Relaxed structures from a DFT study of O at the Σ7 (21-30)[0001] symmetric tilt grain boundary in hcp Ru

They can include metastable forms and reference structures, such as a clean host or a free molecule. Learned potentials proposed many of the starting structures, and made any amorphous part.

A periodic cell (ORu107), relaxed in r2SCAN with the first 16 atoms held:
108
Lattice="4.2623 7.1544 0 -4.2623 7.1544 0 0 0 24.4834" pbc="T T T"
Ru 1.066 2.713 0.559
Ru -1.065 4.311 0.594
Ru 1.066 9.867 0.559
Ru -1.065 11.465 0.594
Ru -3.196 7.284 0.99
Ru 1.066 7.285 0.99
Ru -1.065 8.839 1.774
Ru 3.197 8.84 1.774
Ru 1.066 2.329 22.514
Ru 1.066 9.484 22.514
Ru -1.065 6.449 23.426
Ru 3.197 6.448 23.426
Ru 1.066 4.989 23.677
Ru 1.066 12.144 23.677
Ru -1.065 8.812 23.876
Ru 3.197 8.812 23.876
Ru 1.07 4.821 2.077
Ru 1.07 11.976 2.076
Ru -1.06 6.31 2.352
Ru 3.201 6.31 2.352
Ru 1.071 2.255 3.138
Ru 1.071 9.409 3.138
Ru -1.059 3.8 3.312
Ru -1.058 10.954 3.311
Ru -3.188 6.869 3.851
Ru 1.074 6.869 3.855
Ru -1.056 8.391 4.306
Ru 3.207 8.392 4.306
Ru 1.077 4.322 4.793
Ru 1.077 11.479 4.789
Ru -1.052 5.863 5.063
Ru 3.207 5.864 5.062
Ru -3.183 8.931 5.754
Ru 1.078 8.926 5.753
Ru -1.051 3.307 6.006
Ru -1.052 10.461 6.006
Ru -3.182 6.386 6.546
Ru 1.081 6.388 6.558
Ru -1.048 7.915 6.929
Ru 3.212 7.913 6.923
Ru 1.083 3.841 7.473
Ru 1.085 10.997 7.466
Ru -1.036 5.375 7.739
Ru -1.057 12.532 7.731
Ru -3.178 8.44 8.417
Ru 1.086 8.427 8.417
Ru -1.038 2.826 8.682
Ru -1.051 9.975 8.682
Ru -3.173 5.906 9.163
Ru 1.088 5.906 9.258
Ru -1.047 7.424 9.614
Ru 3.221 7.425 9.628
Ru 1.089 10.5 10.143
Ru 1.085 3.364 10.182
Ru -1.044 12.041 10.336
Ru -1.019 4.897 10.364
Ru -3.144 7.999 11.104
Ru 1.072 7.987 11.095
Ru -1.045 2.309 11.37
Ru -1.04 9.487 11.382
Ru -3.159 5.443 11.657
Ru 1.07 5.443 11.89
Ru 3.26 7.021 12.371
Ru -1.079 7.028 12.483
Ru 1.056 2.847 12.846
Ru 1.083 10.002 12.826
Ru -1.09 4.426 12.933
Ru -0.984 11.555 12.892
O 1.971 6.098 13.677
Ru -3.197 5.537 14.043
Ru -1.075 2.168 14.248
Ru -1.047 9.307 14.223
Ru 1.052 7.782 14.483
Ru -3.203 7.891 14.483
Ru -1.074 4.873 15.347
Ru -1.114 12.058 15.347
Ru 1.052 3.282 15.486
Ru 1.043 10.432 15.492
Ru -1.071 7.381 16.093
Ru 3.179 7.391 16.138
Ru 1.031 5.878 16.5
Ru -3.21 5.885 16.552
Ru -1.084 2.832 16.982
Ru -1.08 9.992 16.975
Ru 1.047 8.442 17.241
Ru -3.203 8.468 17.23
Ru -1.078 5.383 17.996
Ru 3.183 5.384 17.984
Ru 1.055 3.847 18.205
Ru 1.054 11.009 18.211
Ru -1.083 7.931 18.723
Ru 3.186 7.933 18.724
Ru 1.057 6.407 19.122
Ru -3.205 6.412 19.159
Ru -1.075 3.328 19.672
Ru -1.076 10.483 19.669
Ru 1.056 1.799 19.898
Ru 1.056 8.947 19.893
Ru -1.068 5.893 20.625
Ru 3.187 5.892 20.627
Ru 1.061 4.362 20.899
Ru 1.058 11.518 20.903
Ru -1.068 8.456 21.342
Ru 3.19 8.454 21.344
Ru -3.202 6.942 21.786
Ru 1.059 6.941 21.783
Ru -1.068 3.898 22.396
Ru -1.069 11.052 22.395

A periodic cell (ORu108), relaxed in r2SCAN with the first 16 atoms held:
109
Lattice="4.2623 7.1544 0 -4.2623 7.1544 0 0 0 24.4834" pbc="T T T"
Ru 1.066 2.713 0.559
Ru -1.065 4.311 0.594
Ru 1.066 9.867 0.559
Ru -1.065 11.465 0.594
Ru -3.196 7.284 0.99
Ru 1.066 7.285 0.99
Ru -1.065 8.839 1.774
Ru 3.197 8.84 1.774
Ru 1.066 2.329 22.514
Ru 1.066 9.484 22.514
Ru -1.065 6.449 23.426
Ru 3.197 6.448 23.426
Ru 1.066 4.989 23.677
Ru 1.066 12.144 23.677
Ru -1.065 8.812 23.876
Ru 3.197 8.812 23.876
Ru 1.068 4.802 2.062
Ru 1.07 11.957 2.063
Ru -1.062 6.285 2.333
Ru 3.2 6.285 2.332
Ru 1.069 2.198 3.116
Ru 1.07 9.35 3.119
Ru -1.06 3.756 3.287
Ru -1.06 10.912 3.283
Ru -3.19 6.805 3.821
Ru 1.073 6.806 3.822
Ru -1.058 8.317 4.268
Ru 3.205 8.312 4.272
Ru 1.071 4.234 4.761
Ru 1.073 11.389 4.76
Ru -1.057 5.779 5.014
Ru 3.205 5.78 5.012
Ru -3.189 8.814 5.731
Ru 1.081 8.811 5.723
Ru -1.059 3.193 5.973
Ru -1.057 10.348 5.976
Ru -3.189 6.285 6.486
Ru 1.078 6.271 6.491
Ru -1.04 7.78 6.869
Ru 3.208 7.784 6.895
Ru 1.069 3.726 7.413
Ru 1.088 10.865 7.426
Ru -1.06 12.398 7.637
Ru -1.058 5.255 7.654
Ru -3.195 8.26 8.327
Ru 1.098 8.287 8.35
Ru -1.035 9.834 8.582
Ru -1.062 2.65 8.656
Ru -3.199 5.717 9.044
Ru 1.084 5.723 9.074
Ru -1.024 7.259 9.504
Ru 3.176 7.25 9.632
Ru 1.08 3.198 10.148
Ru 1.062 10.19 10.149
Ru -1.056 4.669 10.229
Ru -1.046 11.841 10.229
O -2.551 8.358 10.399
Ru -1.05 2.163 11.534
Ru 1.09 7.857 11.465
Ru 1.061 12.5 11.479
Ru 1.07 5.455 11.559
Ru -1.087 9.294 11.613
Ru -3.309 7.592 12.071
Ru -1.082 4.555 12.789
Ru 1.071 10.131 12.848
Ru -1.067 11.683 12.786
Ru 1.034 3.054 12.935
Ru 3.106 7.102 13.445
Ru -1.039 7.094 13.458
Ru 1.048 5.528 14.012
Ru -3.218 5.601 13.968
Ru -1.07 9.625 14.338
Ru -1.095 2.478 14.353
Ru -3.218 8.126 14.649
Ru 1.046 8.117 14.647
Ru -1.09 5.02 15.374
Ru -1.07 12.177 15.373
Ru 1.055 3.481 15.603
Ru 1.049 10.632 15.59
Ru -1.082 7.566 16.12
Ru 3.184 7.561 16.124
Ru -3.21 6.035 16.529
Ru 1.052 6.035 16.533
Ru -1.078 2.941 17.055
Ru -1.078 10.095 17.057
Ru -3.208 8.558 17.335
Ru 1.053 8.56 17.304
Ru -1.078 5.501 17.992
Ru 3.186 5.501 17.991
Ru 1.055 11.122 18.247
Ru 1.055 3.967 18.252
Ru -1.072 8.027 18.785
Ru 3.182 8.028 18.785
Ru -3.205 6.5 19.182
Ru 1.057 6.497 19.186
Ru -1.075 3.424 19.704
Ru -1.072 10.579 19.703
Ru 1.058 1.892 19.93
Ru 1.058 9.048 19.929
Ru -1.073 5.949 20.659
Ru 3.192 5.948 20.659
Ru 1.061 4.421 20.94
Ru 1.061 11.573 20.938
Ru -1.07 8.507 21.354
Ru 3.193 8.506 21.354
Ru -3.202 6.982 21.811
Ru 1.061 6.983 21.808
Ru -1.068 3.911 22.41
Ru -1.068 11.065 22.411

A periodic cell (ORu108), relaxed in r2SCAN with the first 16 atoms held:
109
Lattice="4.2623 7.1544 0 -4.2623 7.1544 0 0 0 24.4834" pbc="T T T"
Ru 1.066 2.713 0.559
Ru -1.065 4.311 0.594
Ru 1.066 9.867 0.559
Ru -1.065 11.465 0.594
Ru -3.196 7.284 0.99
Ru 1.066 7.285 0.99
Ru -1.065 8.839 1.774
Ru 3.197 8.84 1.774
Ru 1.066 2.329 22.514
Ru 1.066 9.484 22.514
Ru -1.065 6.449 23.426
Ru 3.197 6.448 23.426
Ru 1.066 4.989 23.677
Ru 1.066 12.144 23.677
Ru -1.065 8.812 23.876
Ru 3.197 8.812 23.876
Ru 1.065 4.784 2.069
Ru 1.065 11.939 2.069
Ru -1.066 6.269 2.339
Ru 3.196 6.271 2.341
Ru 1.065 2.159 3.122
Ru 1.066 9.313 3.121
Ru -1.067 3.729 3.29
Ru -1.067 10.881 3.293
Ru -3.194 6.769 3.836
Ru 1.063 6.769 3.839
Ru -1.067 8.269 4.275
Ru 3.196 8.264 4.283
Ru 1.062 4.197 4.771
Ru 1.064 11.349 4.771
Ru -1.069 5.74 5.019
Ru 3.195 5.734 5.012
Ru -3.197 8.753 5.727
Ru 1.061 8.754 5.725
Ru -1.068 3.132 5.989
Ru -1.076 10.305 5.995
Ru -3.214 6.217 6.483
Ru 1.073 6.212 6.478
Ru -1.062 7.714 6.89
Ru 3.197 7.722 6.872
Ru 1.058 10.769 7.448
Ru 1.063 3.627 7.46
Ru -1.052 5.15 7.616
Ru -1.069 12.331 7.647
Ru -3.158 8.218 8.365
Ru 0.995 8.259 8.377
Ru -1.046 2.554 8.669
Ru -1.074 9.746 8.665
Ru -3.122 5.629 9.008
Ru 0.984 5.668 9.054
Ru -1.147 7.221 9.775
O 1.782 7.305 9.959
Ru 3.737 7.247 10.06
Ru 1.071 3.009 10.187
Ru -1.082 4.606 10.242
Ru 1.063 10.185 10.184
Ru -1.063 11.789 10.207
Ru -3.215 5.505 11.447
Ru 1.006 5.412 11.513
Ru -1.042 2.256 11.635
Ru -1.052 9.417 11.59
Ru 1.033 7.919 11.757
Ru -3.113 7.971 11.822
Ru -1.075 4.655 12.806
Ru -1.051 11.827 12.782
Ru 1.078 3.179 12.908
Ru 1.063 10.302 12.892
Ru -1.062 7.216 13.422
Ru 3.206 7.228 13.398
Ru -3.197 5.675 13.959
Ru 1.086 5.681 13.973
Ru -1.061 2.579 14.351
Ru -1.059 9.74 14.351
Ru -3.189 8.218 14.622
Ru 1.069 8.215 14.611
Ru -1.062 5.118 15.367
Ru -1.059 12.266 15.366
Ru 1.07 3.587 15.595
Ru 1.072 10.738 15.588
Ru -1.058 7.651 16.094
Ru 3.201 7.651 16.096
Ru -3.194 6.117 16.519
Ru 1.072 6.118 16.529
Ru -1.061 3.019 17.046
Ru -1.061 10.174 17.043
Ru -3.193 8.635 17.303
Ru 1.071 8.638 17.304
Ru -1.063 5.564 17.987
Ru 3.203 5.563 17.988
Ru 1.069 4.032 18.248
Ru 1.069 11.185 18.246
Ru -1.062 8.086 18.77
Ru 3.199 8.085 18.767
Ru 1.069 6.548 19.184
Ru -3.193 6.55 19.183
Ru -1.063 3.471 19.698
Ru -1.062 10.625 19.697
Ru 1.068 1.94 19.92
Ru 1.068 9.095 19.919
Ru -1.064 5.98 20.659
Ru 3.199 5.979 20.66
Ru 1.068 4.449 20.941
Ru 1.068 11.603 20.94
Ru -1.063 8.538 21.342
Ru 3.199 8.537 21.342
Ru -3.194 7.005 21.808
Ru 1.068 7.005 21.808
Ru -1.064 3.922 22.407
Ru -1.064 11.076 22.407

A periodic cell (ORu108), relaxed in r2SCAN with the first 16 atoms held:
109
Lattice="4.2623 7.1544 0 -4.2623 7.1544 0 0 0 24.4834" pbc="T T T"
Ru 1.066 2.713 0.559
Ru -1.065 4.311 0.594
Ru 1.066 9.867 0.559
Ru -1.065 11.465 0.594
Ru -3.196 7.284 0.99
Ru 1.066 7.285 0.99
Ru -1.065 8.839 1.774
Ru 3.197 8.84 1.774
Ru 1.066 2.329 22.514
Ru 1.066 9.484 22.514
Ru -1.065 6.449 23.426
Ru 3.197 6.448 23.426
Ru 1.066 4.989 23.677
Ru 1.066 12.144 23.677
Ru -1.065 8.812 23.876
Ru 3.197 8.812 23.876
Ru 1.067 4.819 2.054
Ru 1.067 11.973 2.055
Ru -1.064 6.304 2.323
Ru 3.197 6.303 2.324
Ru 1.067 2.243 3.115
Ru 1.067 9.397 3.115
Ru -1.065 3.793 3.286
Ru -1.065 10.947 3.285
Ru -3.195 6.855 3.81
Ru 1.067 6.855 3.812
Ru -1.063 8.373 4.269
Ru 3.198 8.37 4.269
Ru 1.067 4.307 4.75
Ru 1.067 11.461 4.751
Ru -1.064 5.846 5.01
Ru 3.199 5.844 5.012
Ru -3.195 8.897 5.704
Ru 1.068 8.897 5.71
Ru -1.064 3.278 5.945
Ru -1.064 10.429 5.955
Ru -3.198 6.362 6.491
Ru 1.068 6.359 6.491
Ru -1.061 7.881 6.884
Ru 3.196 7.882 6.877
Ru 1.068 3.805 7.409
Ru 1.066 10.959 7.409
Ru -1.064 5.341 7.646
Ru -1.064 12.492 7.649
Ru -3.193 8.404 8.342
Ru 1.064 8.405 8.355
Ru -1.064 2.784 8.626
Ru -1.06 9.929 8.636
Ru -3.212 5.87 9.089
Ru 1.082 5.855 9.095
Ru -1.049 7.36 9.484
Ru 3.192 7.367 9.497
Ru 1.076 3.304 10.087
Ru 1.064 10.453 10.101
Ru -1.086 4.82 10.218
Ru -1.058 11.972 10.245
Ru -3.137 7.918 11.001
Ru 1.034 7.904 11.068
Ru -1.081 2.295 11.229
Ru -1.051 9.4 11.369
Ru 0.994 5.417 11.604
Ru -3.165 5.491 11.624
Ru 1.006 2.772 12.827
Ru -1.091 4.429 12.808
O 2.377 6.217 12.832
Ru 1.077 9.973 12.831
Ru -1.028 11.566 12.822
Ru 3.779 7.549 12.879
Ru -1.044 7.015 13.236
Ru 0.998 5.407 14.049
Ru -3.17 5.483 14.031
Ru -1.048 9.507 14.341
Ru -1.076 2.366 14.438
Ru 1.048 7.992 14.638
Ru -3.128 8.01 14.706
Ru -1.084 4.897 15.417
Ru -1.057 12.043 15.428
Ru 1.076 3.372 15.597
Ru 1.072 10.525 15.577
Ru -1.041 7.449 16.133
Ru 3.199 7.439 16.165
Ru -3.198 5.95 16.557
Ru 1.08 5.934 16.552
Ru -1.061 2.852 17.046
Ru -1.056 10.008 17.038
Ru -3.187 8.468 17.327
Ru 1.066 8.468 17.308
Ru -1.061 5.429 18.01
Ru 3.202 5.426 18.013
Ru 1.068 3.89 18.257
Ru 1.073 11.045 18.257
Ru -1.059 7.957 18.789
Ru 3.199 7.96 18.782
Ru -3.192 6.442 19.189
Ru 1.068 6.438 19.188
Ru -1.063 3.368 19.721
Ru -1.063 10.517 19.712
Ru 1.069 1.833 19.939
Ru 1.07 8.987 19.931
Ru -1.062 5.911 20.66
Ru 3.201 5.91 20.662
Ru 1.069 4.387 20.936
Ru 1.067 11.54 20.934
Ru -1.061 8.471 21.363
Ru 3.198 8.467 21.362
Ru -3.193 6.957 21.813
Ru 1.068 6.957 21.811
Ru -1.064 3.9 22.409
Ru -1.063 11.054 22.41

A periodic cell (ORu108), relaxed in r2SCAN with the first 16 atoms held:
109
Lattice="4.2623 7.1544 0 -4.2623 7.1544 0 0 0 24.4834" pbc="T T T"
Ru 1.066 2.713 0.559
Ru -1.065 4.311 0.594
Ru 1.066 9.867 0.559
Ru -1.065 11.465 0.594
Ru -3.196 7.284 0.99
Ru 1.066 7.285 0.99
Ru -1.065 8.839 1.774
Ru 3.197 8.84 1.774
Ru 1.066 2.329 22.514
Ru 1.066 9.484 22.514
Ru -1.065 6.449 23.426
Ru 3.197 6.448 23.426
Ru 1.066 4.989 23.677
Ru 1.066 12.144 23.677
Ru -1.065 8.812 23.876
Ru 3.197 8.812 23.876
Ru 1.061 4.795 2.067
Ru 1.062 11.95 2.067
Ru -1.072 6.281 2.334
Ru 3.191 6.282 2.336
Ru 1.06 2.192 3.118
Ru 1.063 9.347 3.119
Ru -1.072 3.75 3.291
Ru -1.073 10.905 3.289
Ru -3.205 6.801 3.824
Ru 1.057 6.801 3.819
Ru -1.077 8.309 4.268
Ru 3.187 8.307 4.275
Ru 1.053 4.229 4.768
Ru 1.055 11.385 4.768
Ru -1.077 5.774 5.013
Ru 3.183 5.772 5.014
Ru -3.211 8.806 5.729
Ru 1.052 8.801 5.73
Ru -1.076 3.182 5.989
Ru -1.085 10.34 5.987
Ru -3.219 6.257 6.485
Ru 1.049 6.261 6.49
Ru -1.09 7.767 6.879
Ru 3.188 7.763 6.885
Ru 1.047 10.855 7.439
Ru 1.05 3.704 7.461
Ru -1.094 5.231 7.642
Ru -1.086 12.385 7.651
Ru -3.249 8.286 8.347
Ru 1.063 8.294 8.301
Ru -1.063 9.785 8.642
Ru -1.088 2.639 8.655
Ru -3.24 5.726 9.05
Ru 1.071 5.771 9.05
Ru -1.211 7.254 9.492
Ru 3.195 7.283 9.666
Ru 1.099 3.035 10.159
Ru -1.126 4.627 10.217
Ru 1.072 10.15 10.198
Ru -1.012 11.8 10.236
O 0.283 6.809 10.674
Ru -0.995 2.205 11.541
Ru 1.117 5.254 11.529
Ru -3.201 5.472 11.54
Ru -3.138 7.878 11.51
Ru -1.019 9.332 11.574
Ru 1.266 7.906 11.891
Ru -1.047 4.583 12.795
Ru -1.017 11.707 12.81
Ru 1.096 3.007 12.871
Ru 1.108 10.221 12.909
Ru 3.275 7.123 13.421
Ru -1.069 7.156 13.432
Ru -3.138 5.585 14.002
Ru 1.094 5.611 13.963
Ru -1.01 2.499 14.358
Ru -1.025 9.647 14.355
Ru -3.162 8.133 14.641
Ru 1.115 8.136 14.616
Ru -1.023 5.045 15.376
Ru -1.033 12.205 15.368
Ru 1.102 3.516 15.585
Ru 1.099 10.669 15.597
Ru -1.029 7.587 16.107
Ru 3.226 7.585 16.109
Ru -3.165 6.055 16.533
Ru 1.097 6.059 16.529
Ru -1.036 2.963 17.045
Ru -1.036 10.118 17.049
Ru -3.168 8.58 17.303
Ru 1.092 8.58 17.315
Ru -1.04 5.516 17.992
Ru 3.222 5.516 17.991
Ru 1.09 3.983 18.246
Ru 1.09 11.138 18.25
Ru -1.045 8.043 18.776
Ru 3.219 8.044 18.776
Ru -3.176 6.512 19.184
Ru 1.087 6.512 19.182
Ru -1.047 3.437 19.701
Ru -1.049 10.591 19.701
Ru 1.083 1.905 19.924
Ru 1.083 9.059 19.924
Ru -1.051 5.957 20.659
Ru 3.211 5.956 20.658
Ru 1.079 4.428 20.938
Ru 1.078 11.582 20.939
Ru -1.054 8.514 21.35
Ru 3.208 8.515 21.349
Ru -3.186 6.989 21.807
Ru 1.077 6.989 21.808
Ru -1.058 3.914 22.408
Ru -1.058 11.069 22.409

A periodic cell (ORu108), relaxed in r2SCAN with the first 16 atoms held:
109
Lattice="4.2623 7.1544 0 -4.2623 7.1544 0 0 0 24.4834" pbc="T T T"
Ru 1.066 2.713 0.559
Ru -1.065 4.311 0.594
Ru 1.066 9.867 0.559
Ru -1.065 11.465 0.594
Ru -3.196 7.284 0.99
Ru 1.066 7.285 0.99
Ru -1.065 8.839 1.774
Ru 3.197 8.84 1.774
Ru 1.066 2.329 22.514
Ru 1.066 9.484 22.514
Ru -1.065 6.449 23.426
Ru 3.197 6.448 23.426
Ru 1.066 4.989 23.677
Ru 1.066 12.144 23.677
Ru -1.065 8.812 23.876
Ru 3.197 8.812 23.876
Ru 1.069 4.819 2.057
Ru 1.069 11.974 2.056
Ru -1.061 6.304 2.326
Ru 3.201 6.305 2.324
Ru 1.07 2.245 3.117
Ru 1.07 9.4 3.117
Ru -1.06 3.793 3.287
Ru -1.061 10.948 3.287
Ru -3.189 6.857 3.814
Ru 1.073 6.857 3.815
Ru -1.059 8.371 4.271
Ru 3.207 8.374 4.27
Ru 1.074 4.309 4.754
Ru 1.075 11.464 4.752
Ru -1.055 5.847 5.016
Ru 3.207 5.848 5.013
Ru -3.186 8.897 5.715
Ru 1.076 8.899 5.705
Ru -1.054 10.433 5.948
Ru -1.055 3.276 5.959
Ru -3.183 6.361 6.495
Ru 1.076 6.368 6.495
Ru -1.055 7.886 6.883
Ru 3.21 7.887 6.889
Ru 1.077 3.808 7.413
Ru 1.082 10.964 7.412
Ru -1.055 12.494 7.645
Ru -1.047 5.338 7.652
Ru -3.183 8.421 8.359
Ru 1.082 8.415 8.352
Ru -1.046 2.792 8.642
Ru -1.054 9.951 8.632
Ru -3.164 5.852 9.078
Ru 1.07 5.867 9.095
Ru -1.06 7.367 9.508
Ru 3.243 7.365 9.487
Ru 1.065 3.314 10.11
Ru 1.096 10.469 10.093
Ru -1.043 11.994 10.231
Ru -1.059 4.847 10.284
Ru 1.139 7.917 10.971
Ru -3.187 7.874 11.119
Ru -1.077 9.464 11.218
Ru -1.045 2.211 11.377
Ru -3.265 5.504 11.614
Ru 1.097 5.499 11.628
Ru 1.08 2.818 12.821
Ru -1.04 4.432 12.824
Ru -0.584 7.521 12.75
Ru 0.992 9.887 12.828
Ru -1.104 11.569 12.795
Ru 3.188 7.006 13.242
O -1.536 6.14 13.797
Ru 1.134 5.464 14.026
Ru 0.913 12.52 14.022
Ru -1.067 2.321 14.309
Ru -1.089 9.482 14.427
Ru -3.238 7.986 14.611
Ru 1.089 7.995 14.674
Ru -1.068 4.921 15.397
Ru -1.105 12.021 15.431
Ru 1.044 3.35 15.572
Ru 1.053 10.491 15.589
Ru 3.196 7.451 16.112
Ru -1.08 7.45 16.231
Ru -3.219 5.94 16.552
Ru 1.059 5.954 16.555
Ru -1.075 2.848 17.036
Ru -1.081 9.991 17.047
Ru -3.226 8.465 17.308
Ru 1.067 8.468 17.321
Ru -1.074 5.41 18.001
Ru 3.186 5.423 18.012
Ru 1.055 3.885 18.251
Ru 1.059 11.038 18.251
Ru 3.188 7.948 18.79
Ru -1.077 7.959 18.779
Ru -3.207 6.429 19.184
Ru 1.059 6.431 19.191
Ru -1.074 3.36 19.707
Ru -1.074 10.518 19.715
Ru 1.059 1.829 19.932
Ru 1.059 8.982 19.937
Ru -1.071 5.907 20.66
Ru 3.192 5.91 20.66
Ru 1.059 4.383 20.932
Ru 1.062 11.539 20.933
Ru -1.071 8.466 21.364
Ru 3.194 8.468 21.362
Ru -3.2 6.955 21.809
Ru 1.06 6.956 21.811
Ru -1.068 3.897 22.41
Ru -1.068 11.052 22.409

A periodic cell (ORu108), relaxed in r2SCAN with the first 16 atoms held:
109
Lattice="4.2623 7.1544 0 -4.2623 7.1544 0 0 0 24.4834" pbc="T T T"
Ru 1.066 2.713 0.559
Ru -1.065 4.311 0.594
Ru 1.066 9.867 0.559
Ru -1.065 11.465 0.594
Ru -3.196 7.284 0.99
Ru 1.066 7.285 0.99
Ru -1.065 8.839 1.774
Ru 3.197 8.84 1.774
Ru 1.066 2.329 22.514
Ru 1.066 9.484 22.514
Ru -1.065 6.449 23.426
Ru 3.197 6.448 23.426
Ru 1.066 4.989 23.677
Ru 1.066 12.144 23.677
Ru -1.065 8.812 23.876
Ru 3.197 8.812 23.876
Ru 1.067 4.85 2.055
Ru 1.067 12.004 2.055
Ru -1.064 6.335 2.315
Ru 3.198 6.334 2.315
Ru 1.067 2.327 3.128
Ru 1.068 9.481 3.128
Ru -1.064 3.855 3.288
Ru -1.064 11.01 3.288
Ru -3.194 6.942 3.803
Ru 1.069 6.943 3.804
Ru -1.063 8.482 4.296
Ru 3.2 8.482 4.296
Ru 1.069 4.42 4.751
Ru 1.069 11.574 4.751
Ru -1.062 5.957 5.018
Ru 3.2 5.957 5.019
Ru 1.069 1.892 5.727
Ru 1.069 9.047 5.727
Ru -1.061 3.425 5.974
Ru -1.062 10.579 5.974
Ru -3.193 6.515 6.5
Ru 1.071 6.517 6.502
Ru -1.061 8.048 6.897
Ru 3.202 8.049 6.895
Ru 1.07 3.99 7.424
Ru 1.07 11.146 7.421
Ru -1.058 5.52 7.68
Ru 3.2 5.522 7.682
Ru -3.19 8.607 8.364
Ru 1.07 8.604 8.366
Ru -1.06 2.989 8.631
Ru -1.061 10.143 8.627
Ru -3.191 6.089 9.124
Ru 1.068 6.089 9.137
Ru -1.06 7.627 9.59
Ru 3.205 7.626 9.589
Ru 1.073 3.553 10.087
Ru 1.069 10.712 10.08
Ru -1.058 5.083 10.289
Ru -1.061 12.245 10.29
Ru -3.194 8.204 11.092
Ru 1.077 8.206 11.081
Ru -1.059 2.567 11.329
Ru -1.06 9.713 11.331
Ru -3.176 5.666 11.659
Ru 1.07 5.655 11.679
Ru -1.042 7.225 12.334
Ru 3.203 7.215 12.305
Ru 1.063 3.154 12.777
Ru 1.075 10.341 12.76
Ru -1.057 4.678 12.866
Ru -1.079 11.813 12.856
Ru 1.172 8.066 13.947
Ru -3.244 8.007 13.982
Ru -1.05 2.345 14.117
Ru -3.257 5.503 14.108
Ru -1.038 9.463 14.062
Ru 1.003 5.608 14.173
Ru -1.088 11.895 15.405
Ru 1.07 3.168 15.497
Ru -1.071 4.756 15.455
Ru 1.067 10.313 15.498
Ru -0.548 7.354 15.674
O -2.495 7.425 15.759
Ru 3.127 7.35 15.931
Ru 1.149 5.745 16.639
Ru -3.287 5.776 16.595
Ru -1.074 2.733 17.009
Ru -1.045 9.849 17.006
Ru -3.274 8.4 17.309
Ru 1.107 8.354 17.305
Ru -1.067 5.323 18.017
Ru -1.051 12.45 18.055
Ru 1.058 3.76 18.23
Ru 1.062 10.925 18.22
Ru 3.198 7.847 18.775
Ru -1.063 7.857 18.783
Ru -3.186 6.35 19.204
Ru 1.048 6.354 19.197
Ru -1.077 3.287 19.677
Ru -1.069 10.423 19.68
Ru -3.2 8.886 19.923
Ru 1.066 8.885 19.919
Ru -1.067 5.848 20.665
Ru 3.194 5.853 20.655
Ru 1.064 4.33 20.921
Ru 1.063 11.486 20.919
Ru -1.065 8.412 21.353
Ru 3.195 8.42 21.361
Ru -3.198 6.915 21.805
Ru 1.069 6.914 21.805
Ru -1.066 3.875 22.412
Ru -1.066 11.033 22.415

A periodic cell (ORu108), relaxed in r2SCAN with the first 16 atoms held:
109
Lattice="4.2623 7.1544 0 -4.2623 7.1544 0 0 0 24.4834" pbc="T T T"
Ru 1.066 2.713 0.559
Ru -1.065 4.311 0.594
Ru 1.066 9.867 0.559
Ru -1.065 11.465 0.594
Ru -3.196 7.284 0.99
Ru 1.066 7.285 0.99
Ru -1.065 8.839 1.774
Ru 3.197 8.84 1.774
Ru 1.066 2.329 22.514
Ru 1.066 9.484 22.514
Ru -1.065 6.449 23.426
Ru 3.197 6.448 23.426
Ru 1.066 4.989 23.677
Ru 1.066 12.144 23.677
Ru -1.065 8.812 23.876
Ru 3.197 8.812 23.876
Ru 1.063 4.833 2.058
Ru 1.063 11.988 2.056
Ru -1.069 6.319 2.323
Ru 3.193 6.319 2.324
Ru 1.062 2.284 3.12
Ru 1.062 9.438 3.12
Ru -1.07 3.823 3.285
Ru -1.07 10.977 3.285
Ru -3.202 6.898 3.808
Ru 1.06 6.897 3.812
Ru -1.072 8.424 4.28
Ru 3.191 8.424 4.28
Ru 1.059 4.362 4.75
Ru 1.058 11.516 4.752
Ru -1.074 5.899 5.019
Ru 3.19 5.899 5.019
Ru 1.056 1.819 5.713
Ru 1.056 8.976 5.712
Ru -1.077 3.353 5.966
Ru -1.073 10.507 5.967
Ru -3.208 6.436 6.504
Ru 1.054 6.435 6.5
Ru -1.074 7.963 6.875
Ru 3.182 7.964 6.875
Ru 1.053 3.898 7.417
Ru 1.053 11.053 7.422
Ru -1.08 5.43 7.679
Ru 3.185 5.43 7.681
Ru -3.211 8.499 8.329
Ru 1.051 8.498 8.357
Ru -1.08 2.88 8.617
Ru -1.079 10.034 8.615
Ru -3.212 5.979 9.132
Ru 1.05 5.979 9.124
Ru 3.183 7.505 9.547
Ru -1.086 7.509 9.55
Ru 1.055 3.413 10.07
Ru 1.048 10.578 10.088
Ru -1.09 4.963 10.29
Ru -1.073 12.122 10.293
Ru -3.22 8.074 11.042
Ru 1.043 8.066 11.01
Ru -1.099 2.421 11.325
Ru -1.067 9.568 11.341
Ru 1.044 5.472 11.63
Ru -3.22 5.537 11.675
Ru -1.024 7.051 12.24
Ru 3.083 7.06 12.257
Ru 1.038 3.017 12.733
Ru 1.069 10.077 12.833
Ru -1.087 4.516 12.871
Ru -1.056 11.647 12.88
Ru -3.322 7.614 13.652
Ru 1.073 5.51 14.05
Ru -1.087 9.314 14.1
Ru -1.056 2.196 14.164
Ru -3.19 5.377 14.151
Ru 1.1 7.879 14.373
O -2.603 8.443 15.296
Ru -1.051 4.775 15.431
Ru -1.051 11.951 15.429
Ru 1.076 3.307 15.513
Ru 1.06 10.316 15.54
Ru 3.184 7.344 16.076
Ru -1.035 7.357 16.168
Ru -3.199 5.806 16.607
Ru 1.082 5.832 16.57
Ru -1.062 2.761 17.014
Ru -1.038 9.947 17.079
Ru -3.195 8.362 17.343
Ru 1.093 8.392 17.306
Ru -1.057 5.37 18.017
Ru -1.064 12.514 18.032
Ru 1.067 3.839 18.258
Ru 1.085 10.98 18.25
Ru -1.041 7.89 18.787
Ru 3.204 7.895 18.764
Ru -3.19 6.399 19.194
Ru 1.076 6.383 19.192
Ru -1.062 3.305 19.697
Ru -1.061 10.462 19.694
Ru -3.191 8.925 19.914
Ru 1.079 8.923 19.923
Ru -1.06 5.872 20.66
Ru 3.204 5.872 20.662
Ru 1.069 4.344 20.924
Ru 1.071 11.499 20.927
Ru -1.059 8.441 21.366
Ru 3.203 8.437 21.362
Ru -3.191 6.931 21.814
Ru 1.072 6.932 21.811
Ru -1.061 3.887 22.412
Ru -1.062 11.042 22.414
